Relaxed point defects in SnGe7Te8 (R3m)

Each is one defect in a periodic cell, named by the atoms that it adds and removes. Nearby atoms may have rearranged, and its site needn't be the most stable one. Unless it was free, the lattice is the bulk crystal's, which may come from another functional.

One interstitial H atom (Ge28HSn4Te32, charge +1), loosely relaxed in r2SCAN+rVV10:
65
Lattice="-8.4153 -4.8586 7.2788 0 9.7171 7.2788 -8.4153 4.8586 -7.2788" pbc="T T T"
Te -8.427 7.178 -5.179
Ge -8.412 2.556 -3.658
Ge -12.578 2.514 -3.617
Te -10.474 8.363 -1.709
Te -6.393 8.356 -1.715
Te -12.638 4.644 -1.609
Te -4.216 4.631 -1.621
Te -8.441 4.677 -1.624
Te -8.426 11.914 -1.601
Ge -12.651 0.144 -0.053
Ge -4.184 0.189 -0.058
Ge -8.431 7.424 -0.09
Sn -8.458 0.123 0.04
Ge -10.538 3.797 0.008
Ge -6.327 3.782 -0.017
Ge -10.479 11.049 0.051
Te -12.642 2.24 2.013
Te -4.222 2.244 2.021
Te -14.748 5.864 2.017
Te -10.532 5.871 2.003
Te -6.334 5.862 1.99
Te -2.099 5.862 1.997
Te -8.433 9.523 2.014
Te -6.311 13.147 2.017
Te -10.529 13.154 2.026
Te -8.431 2.318 2.097
Te -12.606 9.597 2.143
Te -4.216 9.6 2.092
Ge -4.215 4.93 3.534
Ge -12.641 -2.343 3.632
Ge -8.473 -2.316 3.634
Ge -14.736 1.362 3.64
Ge -8.422 4.922 3.581
Ge -12.641 4.986 3.608
Ge -10.528 8.653 3.647
Ge -6.319 8.651 3.618
Ge -10.549 1.377 3.657
Ge -6.326 1.373 3.654
Ge -2.098 1.374 3.659
Te -6.389 3.449 5.479
Te -10.462 3.5 5.571
Te -4.156 7.118 5.622
Te -14.676 10.779 5.58
Te -10.612 10.788 5.566
Te -6.251 10.769 5.58
Te -2.166 10.792 5.556
Te -8.434 -0.19 5.659
Te -12.637 7.095 5.667
Te -8.47 7.073 5.66
Ge -6.298 6.788 7.136
Ge -8.409 2.581 7.18
Sn -8.409 -4.797 7.318
Ge -10.523 -1.075 7.279
Ge -6.326 -1.074 7.292
Sn -12.631 2.485 7.288
Sn -4.235 2.518 7.295
Ge -14.733 6.196 7.279
Ge -10.576 6.193 7.334
H -6.278 5.3 7.629
Te -8.45 4.669 9.322
Te -10.542 8.293 9.299
Te -6.312 8.316 9.304
Ge -8.418 0.083 10.9
Ge -10.515 3.797 10.91
Ge -6.321 3.797 10.944

One interstitial H atom (Ge28HSn4Te32, charge -1), loosely relaxed in r2SCAN+rVV10:
65
Lattice="-8.4153 -4.8586 7.2788 0 9.7171 7.2788 -8.4153 4.8586 -7.2788" pbc="T T T"
Te -10.528 3.485 -5.214
Te -8.4 7.178 -5.205
Ge -8.394 2.582 -3.67
Te -4.207 4.615 -1.686
Te -8.438 4.707 -1.669
Te -10.462 8.426 -1.743
Te -6.372 8.381 -1.745
Te -12.623 4.684 -1.632
Te -8.45 11.919 -1.614
Ge -4.211 0.143 -0.051
Ge -12.621 0.17 -0.071
Ge -6.323 3.747 -0.072
Ge -8.425 7.465 -0.105
Sn -8.395 0.067 -0.008
Ge -10.514 3.824 -0.024
Ge -10.492 11.077 0.141
Te -6.447 5.824 1.819
Te -12.622 2.264 1.98
Te -4.212 2.302 1.982
Te -14.713 5.891 1.975
Te -10.523 5.901 1.979
Te -8.395 9.539 2.031
Te -4.227 9.684 1.964
Te -6.309 13.187 1.992
Te -6.311 -1.372 2.068
Te -8.427 2.333 2.075
Te -12.629 9.618 2.143
H -4.146 7.147 3.18
Ge -4.192 5.551 3.501
Ge -12.618 -2.314 3.597
Ge -8.435 -2.285 3.612
Ge -4.204 -2.313 3.646
Ge -14.708 1.388 3.625
Ge -10.522 1.39 3.625
Ge -6.275 1.446 3.615
Ge -2.136 1.447 3.614
Ge -12.613 5.033 3.599
Ge -8.412 4.954 3.569
Ge -6.263 8.635 3.553
Ge -10.488 8.673 3.668
Te -10.459 3.516 5.534
Te -6.368 3.572 5.527
Te -6.24 10.736 5.498
Te -2.195 10.716 5.48
Te -8.395 -0.161 5.603
Te -12.627 7.143 5.636
Te -14.673 10.804 5.57
Te -10.583 10.816 5.571
Te -8.403 7.064 5.676
Te -4.222 7.17 6.042
Ge -10.496 -1.132 7.194
Ge -6.309 -1.044 7.25
Ge -8.398 2.601 7.177
Sn -8.446 -4.802 7.257
Sn -12.619 2.494 7.285
Sn -4.206 2.573 7.26
Ge -10.527 6.244 7.272
Ge -14.724 6.25 7.261
Ge -6.353 6.217 7.433
Te -10.362 0.942 9.063
Te -8.452 4.668 9.303
Te -10.526 8.322 9.274
Ge -8.396 0.081 10.833
Ge -10.605 3.746 10.809
Ge -6.347 3.808 10.942

One interstitial H atom (Ge28HSn4Te32, atomic moments summing to 0.6 μB), loosely relaxed in r2SCAN+rVV10:
65
Lattice="-8.4153 -4.8586 7.2788 0 9.7171 7.2788 -8.4153 4.8586 -7.2788" pbc="T T T"
Te -8.425 7.178 -5.178
Ge -8.415 2.562 -3.651
Ge -12.593 2.516 -3.582
Te -10.475 8.355 -1.723
Te -6.392 8.362 -1.712
Te -4.216 4.634 -1.62
Te -12.635 4.658 -1.589
Te -8.436 4.674 -1.63
Te -8.422 11.923 -1.605
Ge -4.21 0.148 -0.062
Ge -8.43 7.437 -0.076
Ge -12.634 0.148 -0.039
Sn -8.434 0.065 0.046
Ge -10.526 3.792 0.008
Ge -6.324 3.778 -0.007
Sn -0.015 0.068 0.051
Te -12.643 2.243 2.018
Te -4.221 2.209 1.98
Te -6.339 5.845 1.966
Te -14.747 5.882 2.019
Te -10.538 5.872 1.997
Te -2.087 5.865 1.99
Te -8.434 9.519 2
Te -10.537 13.139 2.03
Te -6.313 13.152 2.022
Te -8.439 2.285 2.068
Te -4.212 9.598 2.091
Te -6.318 -1.36 2.184
Te -12.615 9.62 2.155
Ge -4.212 4.939 3.539
Ge -12.637 -2.333 3.649
Ge -6.327 1.336 3.639
Ge -10.54 1.365 3.642
Ge -2.109 1.366 3.64
Ge -8.427 4.921 3.589
Ge -12.636 4.999 3.605
Ge -6.314 8.652 3.639
Ge -8.462 -2.314 3.68
Ge -14.736 1.369 3.651
Ge -10.525 8.654 3.661
Te -6.398 3.446 5.456
Te -4.145 7.078 5.529
Te -10.465 3.496 5.552
Te -8.478 7.04 5.577
Te -14.67 10.789 5.601
Te -10.592 10.788 5.598
Te -6.26 10.762 5.563
Te -2.189 10.786 5.585
Te -8.43 -0.168 5.677
Te -12.638 7.102 5.666
Ge -8.4 2.605 7.178
Ge -6.286 6.818 7.154
Ge -10.526 -1.076 7.281
Ge -6.322 -1.065 7.3
Sn -12.632 2.502 7.303
Sn -4.246 2.546 7.293
Ge -14.729 6.212 7.296
Ge -10.546 6.198 7.301
Ge -2.09 6.195 7.293
H -6.286 5.277 7.522
Te -8.445 4.684 9.323
Te -10.542 8.28 9.313
Ge -8.414 0.097 10.907
Ge -10.513 3.791 10.927
Ge -6.325 3.811 10.938

One interstitial B atom (BGe28Sn4Te32, charge +3), loosely relaxed in r2SCAN+rVV10:
65
Lattice="-8.4153 -4.8586 7.2788 0 9.7171 7.2788 -8.4153 4.8586 -7.2788" pbc="T T T"
Te -10.538 3.486 -5.208
Te -8.441 7.199 -5.167
Ge -12.616 2.546 -3.551
Ge -8.413 2.625 -3.609
Te -4.213 4.669 -1.68
Te -8.481 4.753 -1.659
Te -6.438 8.381 -1.682
Te -12.624 4.649 -1.592
Te -8.447 11.944 -1.56
Ge -6.372 3.774 -0.167
Ge -12.621 0.17 -0.025
Ge -4.21 0.248 -0.023
Ge -10.534 3.774 0.009
Ge -8.435 7.53 -0.015
Sn -16.827 0.095 0.069
Sn -8.417 0.101 0.074
Ge -10.449 11.113 0.184
Sn -12.614 7.3 0.27
Te -6.434 5.927 1.822
Te -12.626 2.256 1.999
Te -4.216 2.339 1.961
Te -8.42 9.543 2.017
Te -6.312 13.184 2.032
Te -6.293 -1.37 2.07
Te -8.393 2.341 2.122
Te -14.759 5.848 2.066
Te -10.481 5.854 2.071
Te -4.216 9.606 2.074
Te -12.626 9.609 2.17
Ge -4.217 4.903 2.89
Ge -12.621 -2.314 3.637
Ge -14.725 1.378 3.614
Ge -10.521 1.378 3.621
Ge -6.311 1.393 3.64
Ge -2.105 1.394 3.631
Ge -6.303 8.642 3.612
Ge -8.41 -2.236 3.669
Ge -12.619 5.002 3.659
Ge -8.383 4.961 3.719
Ge -0.017 4.958 3.707
Ge -10.517 8.677 3.712
B -4.214 4.834 4.984
Te -6.13 3.612 5.544
Te -2.3 3.613 5.536
Te -8.351 -0.111 5.623
Te -10.394 3.522 5.598
Te -12.626 7.124 5.633
Te -14.676 10.794 5.602
Te -10.578 10.798 5.6
Te -6.229 10.752 5.58
Te -2.198 10.757 5.578
Te -8.396 7.09 5.726
Te -4.211 6.959 5.767
Ge -10.458 -1.08 7.119
Ge -6.287 -1.09 7.289
Sn -12.617 2.559 7.265
Ge -8.401 2.658 7.269
Ge -14.71 6.243 7.286
Ge -10.534 6.24 7.29
Ge -6.38 6.257 7.462
Te -10.415 1.07 9.107
Te -8.423 4.682 9.298
Te -10.524 8.32 9.312
Ge -10.533 3.783 10.892
Ge -6.31 3.818 10.994

One interstitial B atom (BGe28Sn4Te32, charge +1), relaxed in r2SCAN+rVV10:
65
Lattice="-8.4153 -4.8586 7.2788 0 9.7171 7.2788 -8.4153 4.8586 -7.2788" pbc="T T T"
Te -10.544 3.576 -5.243
Te -8.438 7.237 -5.229
Ge -8.411 2.593 -3.726
Te -4.213 4.696 -1.762
Te -6.406 8.419 -1.809
Te -12.626 4.705 -1.655
Te -8.434 4.737 -1.715
Te -10.445 8.402 -1.65
Te -8.442 11.966 -1.618
Ge -4.209 0.21 -0.173
Ge -6.314 3.755 -0.207
Ge -12.62 0.183 -0.124
Ge -10.519 3.821 -0.063
Ge -8.31 7.431 -0.098
Sn -8.404 0.117 -0.022
Sn -12.621 7.363 0.125
Te -2.266 5.819 1.837
Te -12.627 2.29 1.937
Te -6.152 5.807 1.858
Te -6.289 -1.279 2.039
Te -4.214 2.524 2.017
Te -14.777 5.891 1.981
Te -10.464 5.902 1.982
Te -8.386 9.53 1.976
Te -4.212 9.623 2.031
Te -6.317 13.207 1.964
Te -8.398 2.384 2.062
Te -12.623 9.644 2.096
B -4.207 4.771 2.532
Ge -14.725 1.406 3.547
Ge -12.618 -2.296 3.555
Ge -8.413 -2.27 3.556
Ge -4.201 -2.276 3.634
Ge -10.519 1.406 3.554
Ge -6.325 1.451 3.621
Ge -2.09 1.451 3.612
Ge -12.613 5.039 3.553
Ge -8.315 4.965 3.596
Ge -10.496 8.686 3.624
Ge -6.277 8.653 3.59
Ge -4.214 4.918 4.596
Te -10.435 3.554 5.483
Te -14.672 10.822 5.528
Te -10.578 10.829 5.528
Te -6.253 10.82 5.486
Te -2.176 10.815 5.476
Te -8.401 -0.123 5.566
Te -6.401 3.552 5.636
Te -12.625 7.146 5.603
Te -8.395 7.115 5.67
Te -4.21 7.358 5.856
Ge -10.515 -1.103 7.074
Sn -8.425 -4.748 7.247
Ge -6.306 -1.043 7.215
Sn -12.625 2.609 7.177
Ge -8.528 2.557 7.198
Ge -14.724 6.259 7.239
Ge -10.517 6.255 7.241
Ge -6.337 6.326 7.389
Ge -2.077 6.325 7.385
Te -10.517 8.344 9.244
Te -8.453 4.668 9.258
Ge -8.502 0.099 10.861
Ge -10.554 3.789 10.869
Ge -6.328 3.827 10.903

One interstitial B atom (BGe28Sn4Te32, charge +2, atomic moments summing to 0.6 μB), relaxed in r2SCAN+rVV10:
65
Lattice="-8.4153 -4.8586 7.2788 0 9.7171 7.2788 -8.4153 4.8586 -7.2788" pbc="T T T"
Te -10.543 3.562 -5.253
Te -8.437 7.23 -5.233
Ge -8.41 2.618 -3.709
Te -4.212 4.692 -1.756
Te -6.417 8.417 -1.789
Te -12.625 4.699 -1.653
Te -8.446 4.745 -1.725
Te -10.483 8.398 -1.677
Te -8.446 11.961 -1.626
Ge -4.209 0.254 -0.165
Ge -6.339 3.764 -0.22
Ge -12.622 0.186 -0.117
Ge -10.522 3.809 -0.065
Ge -8.329 7.471 -0.076
Sn -8.409 0.119 -0.023
Ge -10.461 11.177 0.136
Sn -12.618 7.35 0.157
Te -2.258 5.807 1.842
Te -12.626 2.287 1.937
Te -6.157 5.8 1.863
Te -6.287 -1.296 2.023
Te -4.21 2.533 2.019
Te -14.786 5.88 1.98
Te -10.46 5.89 1.984
Te -8.389 9.529 1.968
Te -4.214 9.631 2.023
Te -6.317 13.208 1.959
Te -8.399 2.376 2.056
Te -12.624 9.64 2.1
B -4.203 4.79 2.535
Ge -14.723 1.402 3.548
Ge -12.619 -2.288 3.552
Ge -4.201 -2.28 3.638
Ge -8.412 -2.244 3.567
Ge -10.522 1.403 3.554
Ge -6.329 1.443 3.607
Ge -2.083 1.441 3.602
Ge -12.618 5.038 3.559
Ge -8.329 4.955 3.61
Ge -10.503 8.689 3.634
Ge -6.276 8.672 3.587
Ge -4.209 4.922 4.596
Te -10.425 3.554 5.497
Te -14.672 10.82 5.527
Te -10.579 10.826 5.527
Te -6.251 10.815 5.48
Te -2.179 10.817 5.472
Te -8.386 -0.116 5.552
Te -6.356 3.546 5.605
Te -12.626 7.147 5.592
Te -8.395 7.109 5.662
Te -4.209 7.287 5.849
Ge -10.488 -1.092 7.057
Sn -8.418 -4.746 7.246
Ge -6.302 -1.056 7.212
Sn -12.625 2.59 7.184
Ge -8.509 2.599 7.213
Ge -14.722 6.263 7.229
Ge -10.523 6.259 7.234
Ge -6.367 6.32 7.414
Te -8.451 4.669 9.246
Te -10.518 8.346 9.238
Ge -8.493 0.092 10.871
Ge -10.557 3.811 10.863
Ge -6.323 3.83 10.914

One interstitial N atom (Ge28NSn4Te32, charge -3), loosely relaxed in r2SCAN+rVV10:
65
Lattice="-8.4153 -4.8586 7.2788 0 9.7171 7.2788 -8.4153 4.8586 -7.2788" pbc="T T T"
Ge -8.526 2.57 -3.593
Te -4.245 4.72 -1.657
Te -8.394 4.754 -1.67
Te -6.408 8.432 -1.661
Te -8.434 11.998 -1.666
Te -12.608 4.49 -1.623
Te -10.538 8.385 -1.597
Ge -4.187 0.204 -0.094
Sn -8.462 0.134 -0.008
Ge -10.477 3.741 -0.029
Ge -6.316 3.838 -0.046
Ge -8.434 7.475 -0.048
Sn -16.509 0.383 0.119
Sn -12.666 7.214 0.064
Ge -13.136 0.537 0.18
Ge -14.705 3.48 0.199
N -14.704 1.613 0.825
Te -12.581 9.564 1.948
Te -4.307 2.259 2.031
Te -10.454 5.877 2.029
Te -6.323 5.915 2.013
Te -2.141 5.921 2.04
Te -8.405 9.604 1.974
Te -6.299 13.1 2.011
Te -10.537 13.213 1.979
Te -8.297 2.316 2.135
Te -14.74 5.744 2.119
Te -4.214 9.665 2.061
Te -12.135 2.357 2.2
Te -0.461 2.416 2.222
Ge -14.701 1.384 2.835
Ge -4.192 -2.375 3.586
Ge -8.374 -2.316 3.591
Ge -8.388 4.981 3.641
Ge -4.22 5.03 3.618
Ge -10.518 8.693 3.59
Ge -6.309 8.734 3.609
Ge -12.555 -2.312 3.669
Ge -6.29 1.331 3.701
Ge -0.039 4.939 3.726
Ge -12.565 4.958 3.683
Ge -10.253 1.329 3.831
Ge -2.33 1.351 3.809
Te -10.553 10.818 5.45
Te -6.257 10.845 5.542
Te -2.186 10.847 5.52
Te -6.347 3.468 5.593
Te -12.611 7.137 5.599
Te -8.408 7.115 5.635
Te -4.213 7.166 5.626
Te -8.396 -0.312 5.677
Te -10.379 3.505 5.657
Ge -14.73 6.12 7.121
Ge -8.353 2.498 7.245
Ge -6.301 6.234 7.25
Ge -10.53 -1.087 7.271
Sn -12.62 2.526 7.294
Ge -10.537 6.274 7.259
Ge -2.085 6.286 7.26
Te -8.437 4.639 9.171
Te -6.3 8.31 9.197
Te -10.518 8.333 9.256
Ge -6.29 3.655 10.737
Ge -10.5 3.837 10.884
Te -6.292 5.812 12.377

One interstitial N atom (Ge28NSn4Te32, charge -1), loosely relaxed in r2SCAN+rVV10:
65
Lattice="-8.4153 -4.8586 7.2788 0 9.7171 7.2788 -8.4153 4.8586 -7.2788" pbc="T T T"
Te -8.418 7.258 -5.188
Ge -8.409 2.64 -3.679
Te -14.69 1.238 -1.716
Te -2.148 1.242 -1.721
Te -12.65 4.688 -1.651
Te -8.418 4.723 -1.672
Te -10.471 8.388 -1.694
Te -6.37 8.393 -1.7
Te -4.196 4.695 -1.645
Te -8.419 12.013 -1.618
Sn -8.413 0.096 -0.131
Ge -12.635 0.245 -0.081
Ge -4.192 0.251 -0.08
Ge -8.413 7.477 -0.051
Ge -10.533 3.821 -0.027
Ge -6.296 3.819 -0.021
Ge -14.448 3.696 0.228
Ge -2.381 3.694 0.225
Te -8.42 2.382 1.797
Te -12.606 2.263 1.942
Te -4.228 2.27 1.944
Te -10.522 5.916 1.993
Te -6.314 5.915 1.999
Te -8.418 9.574 1.968
Te -10.512 13.214 1.962
Te -6.32 13.221 1.964
Te -14.706 5.94 2.135
Te -2.125 5.951 2.135
Te -12.638 9.66 2.069
Te -4.195 9.672 2.073
Ge -12.601 -2.27 3.541
Ge -4.218 -2.278 3.531
Ge -8.409 -1.849 3.54
Ge -10.112 1.131 3.595
Ge -6.696 1.135 3.578
Ge -14.694 1.435 3.61
Ge -2.127 1.434 3.62
Ge -12.574 5.008 3.65
Ge -8.412 4.956 3.576
Ge -10.527 8.702 3.593
Ge -6.295 8.704 3.597
Ge -4.244 5.016 3.653
N -8.401 0.149 4.209
Te -10.38 3.393 5.536
Te -6.46 3.381 5.519
Te -8.417 7.051 5.521
Te -10.621 10.856 5.49
Te -6.219 10.855 5.497
Te -12.623 7.139 5.605
Te -4.209 7.145 5.61
Te -8.422 -0.032 6.279
Ge -10.489 6.152 7.155
Ge -6.335 6.155 7.153
Ge -14.711 6.265 7.245
Ge -2.112 6.262 7.246
Sn -8.414 -4.66 7.268
Sn -12.583 2.52 7.277
Sn -4.248 2.51 7.269
Ge -8.414 2.616 7.337
Te -10.584 8.331 9.085
Te -6.251 8.328 9.073
Te -8.417 4.862 9.373
Ge -10.491 3.915 10.917
Ge -6.333 3.92 10.926
Ge -8.411 0.147 10.977

One interstitial F atom (FGe28Sn4Te32, charge -1), relaxed in r2SCAN+rVV10:
65
Lattice="-8.4153 -4.8586 7.2788 0 9.7171 7.2788 -8.4153 4.8586 -7.2788" pbc="T T T"
Te -8.587 7.255 -5.108
Ge -8.458 2.513 -3.646
Te -6.382 8.349 -1.762
Te -10.479 8.391 -1.683
Te -12.635 4.635 -1.639
Te -8.415 4.705 -1.639
Te -4.217 4.666 -1.632
Te -8.408 11.965 -1.628
Ge -4.172 0.174 -0.092
Ge -12.798 0.3 -0.065
Ge -8.412 7.432 -0.114
Sn -8.453 0.108 0.014
Ge -10.515 3.795 -0.025
Ge -6.313 3.805 -0.022
Sn -16.627 0.193 0.101
F -14.71 1.13 0.916
Te -4.236 2.272 2.001
Te -14.739 5.833 1.985
Te -10.485 5.906 1.998
Te -6.319 5.901 2.008
Te -2.117 5.912 2.006
Te -8.43 9.532 1.998
Te -12.6 9.621 2.022
Te -10.513 13.191 1.988
Te -12.442 2.343 2.107
Te -8.384 2.344 2.095
Te -4.199 9.605 2.094
Te -6.317 12.997 2.08
Ge -14.714 1.4 3.468
Ge -8.405 -2.277 3.575
Ge -4.192 -2.326 3.586
Ge -6.301 1.387 3.631
Ge -12.594 4.994 3.592
Ge -8.403 4.983 3.624
Ge -4.206 5.019 3.601
Ge -10.537 8.68 3.627
Ge -6.315 8.683 3.632
Ge -12.578 -2.387 3.678
Ge -10.433 1.414 3.703
Ge -2.179 1.407 3.689
Te -10.611 10.804 5.54
Te -8.406 -0.172 5.641
Te -10.438 3.537 5.594
Te -6.374 3.511 5.562
Te -12.634 7.141 5.646
Te -4.206 7.147 5.642
Te -6.255 10.798 5.576
Te -2.143 10.814 5.564
Te -8.424 7.106 5.652
Ge -8.401 2.59 7.208
Ge -10.506 -1.06 7.263
Ge -6.317 -1.067 7.258
Sn -12.627 2.518 7.275
Sn -4.215 2.5 7.303
Ge -14.726 6.191 7.256
Ge -6.305 6.24 7.256
Ge -10.545 6.258 7.273
Ge -2.081 6.258 7.269
Te -8.43 4.69 9.232
Te -6.305 8.331 9.242
Te -10.552 8.328 9.279
Ge -6.301 3.786 10.811
Ge -8.429 0.123 10.928
Ge -10.491 3.829 10.925
Te -6.277 5.905 12.568

One interstitial F atom (FGe28Sn4Te32, charge +1), loosely relaxed in r2SCAN+rVV10:
65
Lattice="-8.4153 -4.8586 7.2788 0 9.7171 7.2788 -8.4153 4.8586 -7.2788" pbc="T T T"
Te -8.417 7.195 -5.177
Ge -4.242 2.543 -3.6
Ge -8.415 2.584 -3.646
Te -10.45 8.364 -1.728
Te -6.375 8.401 -1.72
Te -12.627 4.671 -1.625
Te -8.401 4.707 -1.639
Te -4.216 4.662 -1.622
Te -8.412 11.93 -1.565
Ge -4.194 0.157 -0.071
Ge -8.403 7.441 -0.103
Sn -8.38 0.11 0.042
Sn -0.023 0.073 0.041
Ge -12.568 0.172 -0.009
Ge -10.5 3.809 -0.028
Ge -6.301 3.794 -0.001
Ge -6.389 11.071 0.119
Te -10.515 5.906 1.945
Te -4.201 2.247 1.986
Te -12.638 2.279 2.023
Te -14.744 5.897 1.957
Te -6.306 5.881 1.97
Te -2.092 5.883 1.983
Te -8.399 9.548 1.974
Te -10.523 13.173 2.011
Te -6.312 13.202 2.044
Te -10.522 -1.345 2.069
Te -8.422 2.325 2.069
Te -12.583 9.627 2.101
Te -4.314 9.631 2.104
Ge -12.61 4.911 3.456
Ge -8.384 -2.315 3.631
Ge -4.181 -2.315 3.634
Ge -10.51 1.393 3.638
Ge -6.3 1.38 3.618
Ge -2.101 1.378 3.632
Ge -8.409 4.946 3.558
Ge -4.194 4.993 3.581
Ge -10.466 8.681 3.631
Ge -14.743 1.399 3.664
Ge -6.343 8.678 3.67
Ge -14.29 8.61 3.981
Te -10.498 3.506 5.437
Te -6.406 3.526 5.494
Te -2.175 10.775 5.534
Te -8.417 -0.215 5.606
Te -8.387 7.115 5.602
Te -4.194 7.113 5.619
Te -14.611 10.797 5.647
Te -10.568 10.797 5.585
Te -6.248 10.796 5.568
Te -12.57 7.037 5.751
Ge -8.483 2.612 7.084
Ge -10.515 -1.069 7.267
Ge -6.29 -1.047 7.29
Sn -12.606 2.543 7.278
Sn -4.225 2.522 7.255
Ge -6.293 6.204 7.267
Ge -2.102 6.217 7.294
Ge -10.422 6.57 7.288
Te -9.01 4.925 8.737
Te -6.3 8.288 9.282
F -7.508 3.958 10.343
Ge -10.605 3.861 10.802
Ge -8.396 0.103 10.887

One interstitial F atom (FGe28Sn4Te32, atomic moments summing to 0.6 μB), loosely relaxed in r2SCAN+rVV10:
65
Lattice="-8.4153 -4.8586 7.2788 0 9.7171 7.2788 -8.4153 4.8586 -7.2788" pbc="T T T"
Te -8.457 7.221 -5.204
Ge -8.441 2.59 -3.636
Te -10.467 8.391 -1.796
Te -6.43 8.428 -1.758
Te -12.635 4.631 -1.686
Te -8.433 4.709 -1.664
Te -4.247 4.67 -1.654
Te -8.54 11.945 -1.586
Te -14.703 1.217 -1.428
Ge -4.236 0.169 -0.094
Ge -10.52 3.786 -0.063
Ge -8.448 7.476 -0.129
Sn -8.436 0.062 0.016
Ge -6.328 3.801 -0.024
Sn -0.102 0.051 0.058
Ge -12.594 0.216 0.118
Te -12.504 9.63 1.838
Te -14.794 5.933 1.872
Te -10.546 5.895 1.935
Te -2.135 5.902 1.94
Te -8.396 9.559 1.936
Te -12.664 2.32 2.045
Te -4.233 2.262 1.96
Te -6.35 5.89 1.956
Te -4.272 9.645 2.044
Te -10.57 13.172 2.039
Te -6.352 13.192 2.033
Te -8.451 2.325 2.051
Ge -12.686 5.058 3.511
Ge -10.447 8.665 3.514
Ge -12.643 -2.319 3.633
Ge -8.394 -2.292 3.629
Ge -4.223 -2.32 3.604
Ge -14.774 1.413 3.629
Ge -6.335 1.383 3.587
Ge -2.132 1.393 3.611
Ge -8.44 4.973 3.577
Ge -4.226 5.02 3.558
Ge -6.304 8.676 3.641
Ge -10.516 1.407 3.66
Ge -13.764 9.026 4.181
Te -6.423 3.523 5.467
Te -10.538 3.561 5.481
Te -6.287 10.795 5.548
Te -2.211 10.793 5.529
Te -8.446 -0.174 5.593
Te -8.437 7.072 5.614
Te -4.218 7.136 5.57
Te -10.623 10.767 5.576
Te -12.657 7.083 5.692
Ge -10.537 -1.054 7.222
Sn -4.245 2.494 7.186
Ge -8.466 2.651 7.151
Ge -6.305 6.239 7.215
Ge -6.322 -1.006 7.305
Sn -12.665 2.558 7.25
Ge -14.814 6.243 7.255
Ge -2.167 6.228 7.3
Ge -10.328 6.114 7.438
Te -8.537 4.756 9.029
Te -10.519 8.292 9.319
Te -6.315 8.304 9.253
Ge -8.433 0.163 10.844
Ge -10.516 3.848 10.787
F -6.899 3.337 10.994

One interstitial Na atom (Ge28NaSn4Te32, charge +1), loosely relaxed in r2SCAN+rVV10:
65
Lattice="-8.4153 -4.8586 7.2788 0 9.7171 7.2788 -8.4153 4.8586 -7.2788" pbc="T T T"
Te -8.419 7.218 -5.258
Te -8.43 4.591 -2.038
Te -6.381 8.371 -1.754
Te -6.221 1.148 -1.666
Te -10.623 1.157 -1.671
Te -12.708 4.672 -1.742
Te -4.132 4.663 -1.732
Te -10.458 8.362 -1.75
Te -8.419 11.946 -1.639
Ge -10.656 3.595 -0.384
Ge -6.166 3.581 -0.361
Ge -8.414 7.55 -0.179
Ge -12.666 0.207 -0.038
Ge -4.165 0.202 -0.041
Sn -12.59 7.332 0.044
Sn -4.248 7.331 0.043
Sn -8.421 0.198 0.088
Na -8.415 4.898 0.85
Te -8.417 9.462 1.883
Te -10.561 13.177 1.936
Te -6.273 13.181 1.94
Te -12.584 2.358 1.96
Te -4.259 2.356 1.954
Te -14.755 5.917 2.029
Te -2.084 5.915 2.03
Te -12.649 9.62 2.076
Te -4.189 9.619 2.076
Te -8.42 2.34 2.219
Te -10.615 6.037 2.315
Te -6.215 6.025 2.325
Ge -8.415 12.196 3.412
Ge -4.227 -2.347 3.548
Ge -14.729 1.391 3.53
Ge -2.092 1.39 3.537
Ge -10.521 8.586 3.527
Ge -6.306 8.581 3.527
Ge -12.599 -2.348 3.555
Ge -8.413 -2.233 3.632
Ge -6.268 1.443 3.65
Ge -10.563 1.44 3.653
Ge -12.73 5.067 3.752
Ge -4.094 5.06 3.757
Ge -8.407 5.089 3.935
Te -8.421 -0.119 5.647
Te -10.476 3.553 5.649
Te -6.374 3.558 5.648
Te -14.677 10.843 5.568
Te -2.162 10.843 5.564
Te -12.626 7.203 5.694
Te -4.213 7.199 5.697
Te -8.417 7.205 5.767
Ge -14.717 6.242 7.25
Sn -8.416 -4.769 7.272
Ge -10.488 -1.045 7.253
Ge -6.338 -1.042 7.251
Ge -8.419 2.632 7.289
Ge -2.111 6.241 7.253
Ge -10.535 6.257 7.312
Ge -6.295 6.259 7.315
Te -8.421 4.731 9.31
Te -10.52 8.362 9.303
Te -6.317 8.367 9.299
Ge -8.412 0.128 10.891
Ge -10.502 3.823 10.926
Ge -6.328 3.83 10.93
